Relaxed structures: P6/mmm LaCu2(10-11) on P63mc ZnO(10-10)

3 cells of LaCu2(10-11) on 4 of ZnO(10-10), with [01-1-1] along [2-42-3]; the film is strained by +0.6% and −2.7% in the plane and +1.5% along its normal. The learned potential PET-MAD placed the film on the substrate, for up to three pairs of terminations. DFT then relaxed up to 6 Å on each side of the interface, with the rest of the substrate held and the rest of the film rigid, and the same atoms of each slab alone.

The interface (30 Cu, 15 La, 64 O and 64 Zn atoms), relaxed in r2SCAN+rVV10:
173
Lattice="6.4641 5.2019 0 -6.4641 5.2019 0 0 0 48" pbc="T T F"
O -1.619 3.217 7.291
O 1.613 3.217 7.291
O -1.619 8.418 7.291
O 1.613 8.418 7.291
Zn -4.855 5.027 7.615
Zn -1.623 5.027 7.615
Zn 1.609 5.027 7.615
Zn 4.841 5.027 7.615
Zn -3.235 2.608 8.093
Zn -0.003 2.608 8.093
Zn 3.229 2.608 8.093
Zn -0.003 7.809 8.093
O -0.007 0.644 8.22
O -3.239 5.846 8.22
O -0.007 5.845 8.22
O 3.225 5.846 8.22
O -3.233 3.234 10.05
O -0.001 3.234 10.05
O 3.231 3.235 10.05
O -0.001 8.436 10.05
Zn -3.234 5.194 10.122
Zn -0.002 5.194 10.122
Zn 3.231 5.194 10.122
Zn -0.002 10.396 10.122
Zn -1.617 2.624 10.967
Zn 1.615 2.624 10.967
O -4.849 5.846 10.999
O -1.617 5.846 10.999
O 1.615 5.846 10.999
O 4.847 5.846 10.999
Zn -1.617 7.826 10.967
Zn 1.615 7.826 10.967
O -1.616 3.228 12.853
O 1.616 3.228 12.853
Zn -4.848 5.204 12.853
Zn -1.616 5.204 12.853
Zn 1.616 5.204 12.853
Zn 4.848 5.204 12.853
O -1.616 8.43 12.853
O 1.616 8.43 12.853
O 0 0.627 13.786
Zn -3.232 2.603 13.786
Zn 0 2.603 13.786
Zn 3.232 2.603 13.786
O -3.232 5.829 13.786
O 0 5.829 13.786
O 3.232 5.829 13.786
Zn 0 7.805 13.786
Zn 0 0.002 15.652
O -3.232 3.228 15.652
O 0 3.228 15.652
O 3.232 3.228 15.652
Zn -3.232 5.204 15.652
Zn 0 5.204 15.652
Zn 3.232 5.204 15.652
O 0 8.43 15.652
Zn -1.616 2.603 16.585
Zn 1.616 2.603 16.585
O -4.848 5.829 16.585
O -1.616 5.829 16.585
O 1.616 5.829 16.585
O 4.848 5.829 16.585
Zn -1.616 7.805 16.585
Zn 1.616 7.805 16.585
O -1.616 3.228 18.451
O 1.616 3.228 18.451
Zn -4.848 5.204 18.451
Zn -1.616 5.204 18.451
Zn 1.616 5.204 18.451
Zn 4.848 5.204 18.451
O -1.616 8.43 18.451
O 1.616 8.43 18.451
O 0 0.627 19.384
Zn -3.232 2.603 19.384
Zn 0 2.603 19.384
Zn 3.232 2.603 19.384
O -3.232 5.829 19.384
O 0 5.829 19.384
O 3.232 5.829 19.384
Zn 0 7.805 19.384
Zn 0 0.002 21.25
O -3.232 3.228 21.25
O 0 3.228 21.25
O 3.232 3.228 21.25
Zn -3.232 5.204 21.25
Zn 0 5.204 21.25
Zn 3.232 5.204 21.25
O 0 8.43 21.25
Zn -1.616 2.603 22.183
Zn 1.616 2.603 22.183
O -4.848 5.829 22.183
O -1.616 5.829 22.183
O 1.616 5.829 22.183
O 4.848 5.829 22.183
Zn -1.616 7.805 22.183
Zn 1.616 7.805 22.183
Zn -4.845 5.117 23.971
Zn -1.6 5.16 24.02
Zn 1.617 5.185 24.041
Zn 4.835 5.155 24.016
O -1.626 3.187 24.075
O 1.619 3.215 24.051
O -1.605 8.385 24.079
O 1.618 8.357 24.09
O 0.022 0.618 24.857
O -3.253 5.817 24.865
Zn 0.016 2.596 25.014
Zn 3.217 2.592 25.023
O -0.006 5.758 24.987
O 3.244 5.761 24.982
Zn -0.007 7.723 25.041
Zn 3.244 7.727 25.044
Zn -3.32 5.118 26.622
Zn 0.09 10.323 26.61
Zn -0.019 5.063 26.832
Zn 3.267 5.063 26.818
O 0.035 3.094 26.911
O 3.195 3.095 26.923
O -3.224 3.169 26.924
O 0.004 8.375 26.919
O -1.702 5.728 27.619
O 4.943 5.714 27.632
O 1.626 5.804 27.66
O -4.847 5.631 27.856
Zn -1.63 2.512 27.962
Zn -1.591 7.724 27.956
Zn 1.618 7.838 28.005
Zn 1.611 2.491 28.105
La 6.125 5.208 29.539
La -2.803 5.204 29.555
La 1.697 5.289 29.857
Cu -0.44 3.146 30.041
Cu 3.814 3.151 30.096
Cu 1.66 8.4 30.477
Cu -2.589 2.19 30.598
Cu -0.516 7.343 30.57
Cu 1.677 2.262 30.746
Cu -0.522 4.944 31.871
Cu 3.889 4.957 31.906
Cu -4.784 5.166 32.025
Cu -2.71 4.026 32.723
Cu -0.389 9.227 32.713
La -0.552 1.955 32.82
Cu 1.683 4.007 32.813
La -2.537 7.152 32.83
La 1.678 7.035 32.944
Cu -2.626 2.647 34.912
Cu 1.683 2.647 34.912
Cu -0.472 7.849 34.912
La -4.781 4.831 35.363
La -0.472 4.831 35.363
La 3.838 4.831 35.363
Cu -0.472 1.813 35.814
Cu -2.626 7.015 35.814
Cu 1.683 7.015 35.814
Cu -2.626 5.424 37.754
Cu 1.683 5.424 37.754
Cu 5.993 5.424 37.754
La -2.628 2.381 37.906
La 1.681 2.381 37.906
La -0.474 7.583 37.906
Cu -4.781 4.61 38.747
Cu -0.472 4.61 38.747
Cu 3.838 4.61 38.747
Cu -0.476 2.458 40.115
Cu -2.631 7.66 40.115
Cu 1.679 7.66 40.115
Cu 1.678 1.439 40.631
Cu -0.477 6.641 40.631
Cu 3.832 6.641 40.631
La -2.633 4.595 40.796
La 1.676 4.595 40.796
La -0.479 9.797 40.796

The strained slab of P6/mmm LaCu2(10-11) alone (30 Cu and 15 La atoms), relaxed in r2SCAN+rVV10:
45
Lattice="6.4641 5.2019 0 -6.4641 5.2019 0 0 0 24" pbc="T T F"
La -2.625 4.875 6.572
La 1.68 4.875 6.572
La 5.991 4.876 6.574
Cu -0.472 2.828 6.729
Cu -2.625 8.032 6.733
Cu 1.683 8.028 6.732
Cu 1.685 1.812 7.242
Cu -0.471 7.016 7.25
Cu 3.84 7.016 7.251
Cu -4.779 4.873 8.628
Cu -0.467 4.878 8.632
Cu 3.841 4.877 8.632
La -0.468 1.895 9.457
La -2.627 7.095 9.459
La 1.686 7.098 9.461
Cu -2.622 4.065 9.618
Cu 1.687 4.068 9.624
Cu -0.469 9.27 9.623
Cu -2.623 2.455 11.544
Cu 1.686 2.455 11.544
Cu -0.468 7.657 11.544
La -4.778 4.639 11.995
La -0.468 4.639 11.995
La 3.841 4.639 11.995
Cu -0.468 1.621 12.446
Cu -2.623 6.823 12.446
Cu 1.686 6.823 12.446
Cu -2.623 5.232 14.386
Cu 1.686 5.232 14.386
Cu 5.996 5.232 14.386
La -2.625 2.189 14.539
La 1.684 2.189 14.539
La -0.47 7.391 14.539
Cu -4.778 4.418 15.379
Cu -0.468 4.418 15.379
Cu 3.841 4.418 15.379
Cu -0.473 2.266 16.748
Cu -2.627 7.468 16.748
Cu 1.682 7.468 16.748
Cu -4.783 6.449 17.264
Cu -0.474 6.449 17.264
Cu 3.835 6.449 17.264
La -2.63 4.403 17.428
La 1.679 4.403 17.428
La -0.475 9.605 17.428
